Relaxed surfaces of Cu2ZnSnSeS3 (P1)

Miller indices refer to the conventional cell with roughly a = 5.5 Å, b = 5.5 Å, c = 6.8 Å, alpha = 114.2°, beta = 114.0°, gamma = 90.0°. A slab's termination, or an adsorbate's site, needn't be the most stable one. Unless it was free, the lattice is the bulk crystal's, which may come from another functional.

A (01-1) slab (6 Cu, 9 S, 3 Se, 3 Sn and 3 Zn atoms), relaxed in r2SCAN with the first 10 atoms held:
24
Lattice="5.4845 0 0 2.7432 6.1269 0 0 0 28.4803" pbc="T T F"
Cu 2.622 2.576 11.534
Se 4.014 0.631 12.043
Zn 5.403 4.871 12.817
S 6.883 3.143 13.388
Sn 5.471 1.241 14.039
S 4.125 5.465 14.684
Cu 2.791 3.662 15.138
S 4.016 1.884 15.908
Cu 2.636 0.128 16.437
Se 6.771 4.31 16.946
Se 4.029 3.053 7.121
Zn 3.013 1.382 8.426
S 6.893 5.552 8.445
Sn 5.433 3.732 9.048
S 1.286 1.798 9.855
Cu 2.747 6.048 10.197
S 4.024 4.32 11.015
Zn 5.391 2.443 17.693
S 1.384 0.696 18.295
Sn 2.686 4.935 18.979
S 4.058 2.955 19.61
Cu 3.026 0.876 19.765
Cu 5.528 4.23 20.5
S 7.019 5.651 21.02

A (01-1) slab (12 Cu, 18 S, 6 Se, 6 Sn and 6 Zn atoms), relaxed in r2SCAN with the first 22 atoms held:
48
Lattice="6.713 0 0 2.2306 10.0115 0 0 0 28.9889" pbc="T T F"
S 1.119 2.111 11.513
S 5.591 7.116 11.513
Cu 5.666 2.652 12.043
Cu 3.425 7.658 12.043
Se 4.46 0.587 12.552
Se 2.219 5.593 12.552
Zn 2.184 1.052 13.325
Zn 6.656 6.057 13.325
S 5.683 4.001 13.897
S 3.442 9.006 13.897
Sn 3.371 4.513 14.548
Sn 7.842 9.518 14.548
S 2.204 2.461 15.192
S 6.676 7.467 15.192
Cu 6.726 2.942 15.647
Cu 4.485 7.947 15.647
S 5.604 1.098 16.416
S 3.363 6.103 16.416
Cu 3.437 1.639 16.946
Cu 7.909 6.645 16.946
Se 6.703 4.58 17.454
Se 4.462 9.585 17.454
Se 6.763 1.498 7.5
Se 4.433 6.353 7.525
Cu 5.284 8.347 8.057
Zn 4.886 1.971 8.782
S 1.225 4.935 8.876
Zn 2.5 6.793 8.918
S 3.474 0.149 9.049
Sn 1.106 0.609 9.594
Sn 5.72 5.523 9.648
S 4.418 3.532 10.319
S 2.196 8.536 10.308
Cu 2.182 3.982 10.731
Cu 6.689 8.951 10.765
Zn 6.697 0.074 18.265
Zn 4.469 5.092 18.302
S 3.415 3.04 18.749
S 7.935 8.038 18.763
Sn 5.607 8.454 19.492
Sn 1.139 3.663 19.563
S 6.587 1.566 20.08
Cu 4.258 1.602 20.205
S 4.459 6.442 20.16
Cu 2.25 6.614 20.152
Cu 1.641 0.704 20.928
S 1.207 5.101 21.378
S 5.774 9.912 21.436

A (100) slab (6 Cu, 9 S, 3 Se, 3 Sn and 3 Zn atoms), relaxed in r2SCAN with the first 10 atoms held:
24
Lattice="5.48 0 0 2.7297 6.1329 0 0 0 28.3491" pbc="T T F"
Cu 5.47 6.062 11.405
S 4.216 4.249 12.042
Zn 5.599 2.467 12.713
Se 4.068 0.658 13.324
Sn 2.835 4.855 13.978
S 1.407 2.959 14.611
Cu 2.744 1.222 15.294
S 4.265 5.495 15.857
Cu 5.485 3.602 16.307
S 4.23 1.789 16.944
S 1.483 0.542 7.24
Se 4.015 3.053 8.28
Zn 5.247 5.078 8.401
Sn 5.571 1.217 9.013
S 6.975 5.409 9.83
Cu 2.836 3.582 10.312
S 1.498 1.821 10.968
Zn 0.136 0.023 17.572
Se 6.847 4.306 18.247
Sn 2.939 2.389 18.943
S 1.479 0.446 19.51
Cu 5.147 4.515 19.847
Cu 5.512 1.695 20.467
S 4 3.058 21.059

A (10-1) slab (6 Cu, 9 S, 3 Se, 3 Sn and 3 Zn atoms), relaxed in r2SCAN with the first 10 atoms held:
24
Lattice="5.48 0 0 -2.7363 6.1259 0 0 0 28.5014" pbc="T T F"
S 4.143 2.982 11.546
Cu 2.741 4.724 12.048
Se 1.324 0.572 12.615
Cu 0 2.486 13.345
S 1.486 4.147 13.881
Sn 0.105 6.06 14.557
S 4.272 1.821 15.171
Zn 2.87 3.615 15.709
S -1.323 5.43 16.454
Cu 0.011 1.047 16.956
Se -1.076 4.351 7.352
Cu 2.838 2.89 8.005
Cu -2.369 5.716 8.768
S 1.413 1.644 8.99
Sn 0.003 3.615 9.585
S 1.496 5.471 10.25
Zn 2.858 1.17 10.847
Se 1.359 3.016 17.508
Cu -0.058 4.857 18.312
S 4.152 0.46 18.705
Sn 2.836 2.403 19.536
Zn 0.437 0.075 20.108
S -1.197 4.224 20.157
S 1.45 1.675 21.294

A (110) slab (8 Cu, 12 S, 4 Se, 4 Sn and 4 Zn atoms), relaxed in r2SCAN with the first 16 atoms held:
32
Lattice="6.7214 0 0 -0.0074 7.7432 0 0 0 24.6831" pbc="T T F"
S 4.394 3.722 10.329
Se 1.178 5.775 10.306
S 4.367 7.741 10.361
S 1.04 1.835 10.467
Cu 5.535 1.858 11.03
Cu 2.242 0.036 11.212
Zn 2.202 3.733 11.186
Sn 5.512 5.731 11.187
Se 5.657 1.905 13.471
S 2.124 3.87 13.526
S 2.144 7.595 13.495
S 5.511 5.708 13.633
Cu 3.285 5.731 14.196
Sn 3.27 1.86 14.352
Cu 6.714 3.909 14.377
Zn 6.674 7.606 14.351
Se 3.381 1.886 7.083
S 6.566 3.861 7.244
S 6.611 7.562 7.224
S 3.245 5.668 7.344
Cu 1.087 5.677 7.82
Zn 4.381 7.555 7.949
Sn 0.996 1.855 7.963
Cu 4.416 3.906 7.982
S 6.696 0.042 16.677
S 6.704 3.906 16.687
Se 3.235 5.884 16.703
S 3.285 1.953 16.846
Cu 4.512 0.094 16.901
Cu 1.045 1.978 16.862
Zn 4.483 3.915 16.9
Sn 0.925 5.86 18.094
